Relaxed structures from a DFT study of an ordered monolayer of the thiol C6H5F9S (R-SH → RS* + H*, R = 1H,1H,2H,2H-perfluorohexyl, H* on a surface anion) on bare monoclinic HfO2(-111)

They can include metastable forms, forms that only their symmetry keeps from distorting, and reference structures, such as a clean host or a free molecule. Many lattices were held, and may come from another functional. Learned potentials proposed many of the starting structures, and made any amorphous part.

A slab (18 C, 27 F, 15 H, 24 Hf, 48 O and 3 S atoms), relaxed in rev-vdW-DF2 with the first 24 atoms held:
135
Lattice="6.9255 11.0328 0 -5.6051 3.6776 0 0 0 36" pbc="T T F"
O -3.946 3.174 1
O 2.319 6.852 1
O -0.62 7.771 1.448
O 5.645 11.448 1.448
O -1.22 4.177 1.553
O -0.56 11.532 1.553
Hf -2.428 2.306 1.904
O 2.559 4.306 1.949
Hf -1.768 9.662 1.904
O 3.219 11.661 1.949
O -3.834 5.665 2.135
O 2.431 9.343 2.135
Hf -1.815 6.234 2.16
Hf 4.451 9.911 2.16
Hf 0.645 3.772 2.445
Hf -5.026 3.994 2.425
Hf 1.239 7.671 2.425
Hf 1.305 11.128 2.445
O 0.221 5.776 2.943
O 0.881 13.131 2.943
O -0.571 2.208 3.154
O 0.089 9.564 3.154
O -3.357 3.06 3.492
O 2.908 6.738 3.492
O -1.882 6.582 4.126
O 4.391 10.241 4.146
O 1.021 3.847 4.497
O 1.71 11.203 4.515
O 0.892 7.634 4.719
O -5.375 3.939 4.758
Hf -0.124 5.705 5.033
Hf 0.547 13.051 5.057
O -1.394 4.106 5.226
O -0.725 11.448 5.223
Hf -0.291 2.254 5.301
Hf 0.382 9.606 5.268
Hf -3.343 3.501 5.488
Hf 2.917 7.168 5.484
O -2.229 1.665 5.556
O -1.556 9.037 5.56
Hf -2.856 7.482 5.741
Hf 3.448 11.115 5.795
O -3.825 5.515 6.053
O 2.438 9.158 6.076
O 1.607 5.615 6.252
O 2.294 12.944 6.329
O -1.102 6.616 6.599
O 5.165 10.196 6.659
O -0.254 2.678 7.32
O 0.448 10.059 7.305
O -3.024 3.605 7.612
O 3.227 7.212 7.637
O -3.188 7.396 7.838
O 3.064 10.979 7.911
Hf -4.164 5.418 8.199
Hf 2.173 9.047 8.22
Hf 1.989 5.657 8.529
Hf 2.722 13.035 8.47
O -5.36 3.797 8.587
Hf -1.129 6.926 8.554
O 0.891 7.488 8.641
O 0.01 5.119 8.684
Hf 5.179 10.534 8.673
Hf -0.57 10.815 8.818
O -2.171 1.498 8.89
Hf -1.327 3.533 8.891
O 0.809 12.416 8.876
O -1.538 8.947 9.138
O -2.37 5.44 9.27
O 3.927 8.927 9.316
O 0.409 2.677 9.85
O 1.048 9.915 9.906
H 0.992 3.313 10.343
H 0.848 9.218 10.562
S -3.091 2.894 10.847
S 2 5.375 11.063
H -0.307 6.215 11.103
H -4.695 4.636 11.335
H -3.027 5.196 11.471
S 5.521 10.688 11.465
H 5.229 12.016 11.603
C -3.707 4.373 11.732
C 0.314 5.57 11.748
H -0.184 4.585 11.764
H 3.868 9.029 11.787
H 3.133 10.637 11.876
C 3.986 10.033 12.22
F -0.953 8.018 12.475
F 1.23 8.288 12.662
C -3.777 4.2 13.248
C 0.307 6.124 13.182
C 0.134 7.626 13.226
F 0.386 2.432 13.426
H -4.58 3.505 13.537
F -3.031 6.44 13.554
H -2.829 3.806 13.655
H -0.536 5.695 13.746
H 1.233 5.859 13.715
C 4.034 9.922 13.744
C -4.036 5.55 13.891
F 2.789 11.941 14.011
H 3.197 9.285 14.071
H 4.969 9.443 14.08
F -1.624 9.902 14.14
F 4.994 12.063 14.196
F 0.513 10.464 14.316
C 3.906 11.252 14.457
C -0.034 8.175 14.68
C -0.47 9.666 14.836
F -0.962 7.414 15.341
F 1.176 8.01 15.308
C -4.113 5.509 15.444
F 1.621 4.227 15.598
F -4.968 4.504 15.808
F -2.858 5.206 15.912
F -0.339 3.265 15.976
C 3.792 11.111 16.008
F -2.961 2.451 16.238
C 1.008 3.136 16.153
F 4.766 7.8 16.321
C -0.748 10.125 16.31
F 2.894 10.117 16.296
F 5.017 10.728 16.486
F 1.98 12.546 16.579
F 3.688 5.938 16.75
C 3.326 12.397 16.761
F 0.239 9.752 17.149
C 1.294 3.176 17.691
F -2.994 7.026 17.932
F 0.619 4.214 18.236
F 0.884 2.032 18.284
C 3.593 12.401 18.299
F -2.011 1.449 18.563
F 2.982 13.478 18.842
F 3.096 11.281 18.872

A slab (18 C, 27 F, 15 H, 24 Hf, 48 O and 3 S atoms), relaxed in rev-vdW-DF2 with the first 24 atoms held:
135
Lattice="6.9255 11.0328 0 -5.6051 3.6776 0 0 0 36" pbc="T T F"
O -3.946 3.174 1
O 2.319 6.852 1
O -0.62 7.771 1.448
O 5.645 11.448 1.448
O -1.22 4.177 1.553
O -0.56 11.532 1.553
Hf -2.428 2.306 1.904
O 2.559 4.306 1.949
Hf -1.768 9.662 1.904
O 3.219 11.661 1.949
O -3.834 5.665 2.135
O 2.431 9.343 2.135
Hf -1.815 6.234 2.16
Hf 4.451 9.911 2.16
Hf 0.645 3.772 2.445
Hf -5.026 3.994 2.425
Hf 1.239 7.671 2.425
Hf 1.305 11.128 2.445
O 0.221 5.776 2.943
O 0.881 13.131 2.943
O -0.571 2.208 3.154
O 0.089 9.564 3.154
O -3.357 3.06 3.492
O 2.908 6.738 3.492
O -1.877 6.574 4.125
O 4.394 10.255 4.137
O 1.032 3.857 4.502
O 1.704 11.22 4.515
O -5.378 3.947 4.747
O 0.886 7.626 4.74
Hf -0.11 5.701 5.023
Hf 0.542 13.061 5.044
O -1.391 4.101 5.195
O 4.872 7.777 5.19
Hf -0.294 2.263 5.313
Hf 0.37 9.621 5.301
Hf -3.34 3.518 5.484
Hf 2.923 7.182 5.482
O -2.228 1.68 5.579
O -1.56 9.022 5.57
Hf -2.849 7.458 5.744
Hf 3.44 11.13 5.772
O -3.841 5.51 6.048
O 2.431 9.178 6.048
O 1.62 5.607 6.29
O 2.286 12.975 6.324
O -1.134 6.514 6.595
O 5.162 10.211 6.637
O -0.231 2.743 7.341
O 0.426 10.113 7.328
O -3.012 3.625 7.625
O 3.277 7.241 7.601
O -3.211 7.363 7.833
O 3.044 11.023 7.856
Hf -4.136 5.425 8.211
Hf 2.129 9.084 8.18
Hf 2.057 5.686 8.441
O 0.889 7.476 8.379
Hf 2.693 13.045 8.423
Hf -1.083 6.889 8.529
O -5.366 3.805 8.562
Hf 5.165 10.572 8.634
O -2.228 1.528 8.913
Hf -1.305 3.548 8.938
Hf -0.643 10.85 8.918
O 0.148 5.122 8.957
O -1.512 8.827 8.972
O 0.802 12.439 8.956
O 3.913 9.025 9.218
O -2.332 5.42 9.27
O 0.392 2.567 9.895
O 1.026 9.865 9.889
H 0.14 1.917 10.579
H 0.934 9.209 10.608
S 2.909 6.906 10.8
S -2.874 2.937 10.966
H 2.155 4.614 11.305
H 2.946 11.294 11.343
S 5.258 10.769 11.45
H -1.697 8.497 11.516
H -3.011 5.276 11.642
H 3.204 9.547 11.618
C 2.932 5.294 11.699
H 5.644 9.492 11.695
C 3.51 10.554 11.929
C -3.065 4.314 12.175
H 0.432 1.115 12.539
H -2.189 4.242 12.839
H -4.714 3.143 12.986
C -4.366 4.187 12.978
F 0.689 6.702 12.993
F 1.192 11.822 13.149
C 2.749 5.472 13.207
F 0.572 4.514 13.296
F 1.229 9.61 13.328
C 3.315 10.784 13.427
C 1.306 5.64 13.632
H 3.326 6.338 13.567
H -2.479 8.256 13.731
H 3.72 11.763 13.732
C 1.842 10.764 13.78
H 3.829 10.009 14.016
C -4.221 4.601 14.424
F -3.669 5.862 14.531
F -0.759 1.93 14.675
F 6.32 10.763 14.931
F -3.376 3.728 15.084
F -0.984 6.875 15.089
F 4.948 8.044 15.058
C 0.025 0.927 15.191
C 1.181 5.881 15.172
C 1.58 10.886 15.312
F 1.795 7.08 15.446
F -0.392 9.569 15.527
F -0.845 4.706 15.553
F 2.112 12.077 15.73
F 1.869 4.89 15.822
C -0.262 5.92 15.754
C 0.09 10.82 15.776
F 2.257 9.867 15.929
C 0.101 1.094 16.741
F 0.896 2.161 17.047
F 4.728 11.452 17.016
F -1.749 2.563 17.206
F -4.954 3.643 17.276
C -0.382 6.235 17.281
C -0.158 11.128 17.29
C -1.281 1.322 17.446
F -1.695 6.244 17.606
F 4.144 7.212 17.563
F 0.144 7.442 17.581
F 0.113 12.419 17.571
F 0.241 5.29 18.018
F 0.604 10.336 18.074
F -1.122 1.168 18.78

A slab (18 C, 27 F, 15 H, 24 Hf, 48 O and 3 S atoms), relaxed in rev-vdW-DF2 with the first 24 atoms held:
135
Lattice="-4.9449 11.0328 0 -6.2653 -3.6776 0 0 0 36" pbc="T T F"
O -3.946 3.174 1
O -9.551 6.852 1
O -1.28 0.416 1.448
O -6.885 4.093 1.448
O -7.486 0.5 1.553
O -6.825 7.855 1.553
O -3.707 0.628 1.949
Hf -2.428 2.306 1.904
O -9.312 4.306 1.949
Hf -8.034 5.984 1.904
O -4.494 -1.69 2.135
O -3.834 5.665 2.135
Hf -2.475 -1.122 2.16
Hf -8.08 2.556 2.16
Hf -5.62 0.095 2.445
Hf -5.026 3.994 2.425
Hf -4.96 7.45 2.445
Hf -10.631 7.671 2.425
O -6.045 2.098 2.943
O -5.384 9.454 2.943
O -6.836 -1.469 3.154
O -6.176 5.886 3.154
O -3.357 3.061 3.492
O -8.963 6.738 3.492
O -2.532 -0.783 4.131
O -8.143 2.902 4.134
O -5.231 0.173 4.504
O -4.561 7.539 4.511
O -6.035 -3.407 4.739
O -5.378 3.951 4.743
Hf -6.386 2.027 5.042
Hf -5.706 9.376 5.029
O -7.657 0.418 5.207
O -6.995 7.783 5.196
Hf -6.557 -1.418 5.298
Hf -5.893 5.943 5.305
Hf -3.347 3.501 5.483
Hf -8.943 7.189 5.484
O -2.223 1.667 5.563
O -7.825 5.358 5.577
Hf -3.505 0.104 5.746
Hf -9.094 3.782 5.775
O -4.5 -1.849 6.057
O -3.833 5.5 6.054
O -4.642 1.924 6.286
O -10.241 5.623 6.311
O -1.762 -0.817 6.609
O -7.383 2.852 6.623
O -6.507 -0.963 7.336
O -5.83 6.445 7.327
O -3.007 3.556 7.612
O -8.61 7.301 7.624
O -3.863 -0.008 7.836
O -9.476 3.674 7.867
Hf -4.786 -1.932 8.208
Hf -4.141 5.409 8.184
Hf -4.228 1.985 8.458
O -5.367 3.787 8.462
Hf -9.808 5.688 8.467
Hf -1.737 -0.48 8.552
Hf -7.353 3.206 8.612
O -10.955 7.488 8.584
Hf -7.584 -0.18 8.899
O -6.139 1.385 8.867
O -7.762 5.193 8.876
Hf -6.904 7.203 8.921
O -5.472 8.785 8.921
O -2.172 1.466 8.988
O -8.62 1.671 9.234
O -7.944 9.087 9.303
O -5.905 -1.082 9.91
O -5.218 6.226 9.868
H -6.084 -1.775 10.573
H -5.317 5.642 10.644
S -3.477 3.128 10.827
S -8.729 6.481 10.82
H -3.249 6.642 11.261
H -2.563 0.939 11.389
H -4.129 -2.275 11.515
S -7.131 3.011 11.46
H -5.643 -3.235 11.582
C -9.511 7.797 11.822
C -3.025 1.757 11.964
H -6.658 4.158 12.004
C -8.84 3.146 12.108
H -4.772 0.45 12.227
H -8.984 4.182 12.439
C -4.254 1.272 12.75
H -2.265 2.155 12.652
H -4.977 2.091 12.847
H -2.846 4.785 12.831
F -5.174 6.155 12.91
C -2.83 5.813 13.233
C -9.325 7.586 13.335
F -4.822 9.66 13.372
H -8.541 6.839 13.536
F -0.392 0.722 13.828
H -9.017 8.52 13.827
C -4.164 6.115 13.876
H -8.323 2.198 14.015
C -10.609 7.124 13.987
F -3.141 -0.337 14.121
C -3.898 0.826 14.152
F -5.099 3.987 14.341
F -5.762 -0.576 14.548
F -4.124 7.355 14.464
F -3.136 1.789 14.78
F -6.03 1.586 14.924
C -4.635 5.116 14.971
C -5.146 0.542 15.051
F -6.667 6.373 15.15
C -10.432 6.847 15.513
F -9.535 5.82 15.644
F -3.565 4.765 15.744
F -6.066 9.103 15.779
F -7.363 3.879 15.881
C -5.762 5.673 15.906
F -9.869 7.964 16.073
F -1.349 0.216 16.3
C -5.445 10.184 16.337
C -4.889 0.34 16.579
C -6.568 4.604 16.706
F -4.047 -0.718 16.752
F -5.196 6.51 16.817
F -6.865 -0.987 16.989
F -4.297 1.457 17.094
C -6.173 0.079 17.44
F -6.991 1.156 17.431
F -5.724 3.775 17.354
F -7.35 5.227 17.613
C -5.199 9.868 17.851
F -4.331 8.848 18.019
F -6.384 9.524 18.409
F -10.985 7.279 18.493
F -5.788 -0.16 18.714

A slab (6 C, 9 F, 5 H, 12 Hf, 24 O and 1 S atoms), relaxed in rev-vdW-DF2 with the first 12 atoms held:
57
Lattice="6.2653 3.6776 0 -5.6051 3.6776 0 0 0 36" pbc="T T F"
O -3.946 3.174 1
O 4.985 4.093 1.448
O -1.22 4.177 1.553
Hf -2.428 2.306 1.904
O 2.559 4.306 1.949
O 1.771 1.988 2.135
Hf 3.791 2.556 2.16
Hf 0.645 3.773 2.445
Hf -5.026 3.994 2.425
O 0.221 5.776 2.943
O -0.571 2.208 3.154
O -3.358 3.061 3.492
O 3.732 2.904 4.133
O 1.039 3.854 4.504
O 0.228 0.275 4.742
Hf -0.11 5.701 5.033
O -1.391 4.102 5.192
Hf -0.29 2.266 5.305
Hf -3.344 3.507 5.484
O -2.218 1.673 5.576
Hf 2.767 3.784 5.76
O 1.769 1.83 6.055
O 1.626 5.609 6.281
O 4.494 2.847 6.627
O -0.224 2.767 7.333
O -2.992 3.595 7.606
O 2.408 3.679 7.857
Hf 1.483 1.734 8.195
O -5.357 3.803 8.48
Hf 2.06 5.678 8.461
Hf 4.527 3.206 8.578
O -2.123 1.512 8.9
Hf -1.306 3.512 8.914
O 0.13 5.117 8.965
O -2.348 5.38 9.279
O 0.389 2.564 9.881
H 0.906 3.063 10.54
S -3.33 2.691 10.8
H 0.47 0.623 10.955
F 4.377 3.504 11.463
C -4.554 3.718 11.681
H 0.623 5.528 11.999
H -4.025 4.424 12.33
C 0.791 6.49 12.511
C 5.045 3.455 12.696
F 1.978 3.215 12.758
F -1.102 1.072 13.142
F -1.635 5.081 13.196
H 1.224 6.271 13.497
C 4.116 2.68 13.678
C 2.693 3.27 13.928
F 2.798 4.574 14.317
F 1.748 1.219 14.789
F -0.853 6.29 14.893
C 1.838 2.549 15.025
F 0.592 3.077 15.007
F 2.368 2.738 16.25

A slab (6 C, 9 F, 5 H, 12 Hf, 24 O and 1 S atoms), relaxed in rev-vdW-DF2 with the first 12 atoms held:
57
Lattice="6.2653 3.6776 0 -5.6051 3.6776 0 0 0 36" pbc="T T F"
O -3.946 3.174 1
O 4.985 4.093 1.448
O -1.22 4.177 1.553
Hf -2.428 2.306 1.904
O 2.559 4.306 1.949
O 1.771 1.988 2.135
Hf 3.791 2.556 2.16
Hf 0.645 3.773 2.445
Hf -5.026 3.994 2.425
O 0.221 5.776 2.943
O -0.571 2.208 3.154
O -3.358 3.061 3.492
O 3.731 2.898 4.132
O 1.037 3.856 4.506
O 0.227 0.273 4.742
Hf -0.108 5.7 5.027
O -1.388 4.099 5.201
Hf -0.292 2.262 5.311
Hf -3.343 3.508 5.488
O -2.223 1.671 5.572
Hf 2.759 3.784 5.756
O 1.769 1.827 6.055
O 1.624 5.614 6.296
O 4.49 2.847 6.609
O -0.234 2.733 7.343
O -2.99 3.598 7.618
O 2.397 3.677 7.844
Hf 1.477 1.737 8.204
Hf 4.529 3.202 8.547
O -5.356 3.796 8.492
Hf 2.056 5.682 8.47
O -2.149 1.487 8.903
Hf -1.309 3.508 8.935
O 0.126 5.111 8.953
O -2.342 5.4 9.292
O 0.387 2.556 9.874
H 0.835 2.977 10.632
S -3.177 2.743 10.814
H 0.906 0.906 11.339
H -2.273 5.34 11.59
C -3.948 4.009 11.896
C -2.823 4.896 12.436
F 1.482 3.217 12.57
H -4.454 3.476 12.714
F 4.195 3.699 12.777
H -2.114 4.293 13.023
C 2.309 2.358 13.304
C 3.497 3.207 13.855
F -1.405 2.256 14.107
F 2.207 5.198 14.206
F 1.564 1.918 14.373
F -1.278 6.039 14.547
C 3.141 4.396 14.802
C -1.921 1.637 15.197
F -0.945 0.928 15.8
F 2.617 3.897 15.958
F -2.364 2.586 16.052

A slab (6 C, 9 F, 5 H, 12 Hf, 24 O and 1 S atoms), relaxed in rev-vdW-DF2 with the first 12 atoms held:
57
Lattice="6.2653 3.6776 0 -5.6051 3.6776 0 0 0 36" pbc="T T F"
O -3.946 3.174 1
O 4.985 4.093 1.448
O -1.22 4.177 1.553
Hf -2.428 2.306 1.904
O 2.559 4.306 1.949
O 1.771 1.988 2.135
Hf 3.791 2.556 2.16
Hf 0.645 3.773 2.445
Hf -5.026 3.994 2.425
O 0.221 5.776 2.943
O -0.571 2.208 3.154
O -3.358 3.061 3.492
O 3.731 2.9 4.131
O 1.038 3.854 4.505
O 0.228 0.275 4.741
Hf -0.107 5.701 5.029
O -1.389 4.101 5.199
Hf -0.291 2.264 5.312
Hf -3.343 3.509 5.486
O -2.221 1.672 5.575
Hf 2.762 3.785 5.756
O 1.769 1.828 6.06
O 1.625 5.614 6.284
O 4.492 2.85 6.612
O -0.232 2.744 7.343
O -2.99 3.597 7.615
O 2.405 3.678 7.848
Hf 1.478 1.737 8.209
O -5.357 3.801 8.496
Hf 2.06 5.68 8.463
Hf 4.527 3.2 8.555
O -2.132 1.494 8.915
Hf -1.308 3.514 8.931
O 0.127 5.11 8.933
O -2.344 5.396 9.297
O 0.386 2.567 9.889
H 0.868 3.094 10.555
S -3.275 2.728 10.789
H 0.406 0.509 11.16
C -4.333 3.868 11.759
H 1.863 1.094 11.976
F 0.811 4.8 12.212
F -0.736 6.383 12.385
C 0.411 5.88 12.982
C -4.777 3.259 13.091
F -1.31 3.612 13.273
H -3.924 2.801 13.615
H 0.425 0.376 13.741
C -1.256 4.384 14.4
F -2.373 5.17 14.435
C 0.008 5.303 14.374
F 1.079 4.584 14.849
F -0.221 6.341 15.238
F -0.433 2.397 15.469
C -1.316 3.41 15.622
F -2.558 2.876 15.708
F -1.046 4.061 16.773
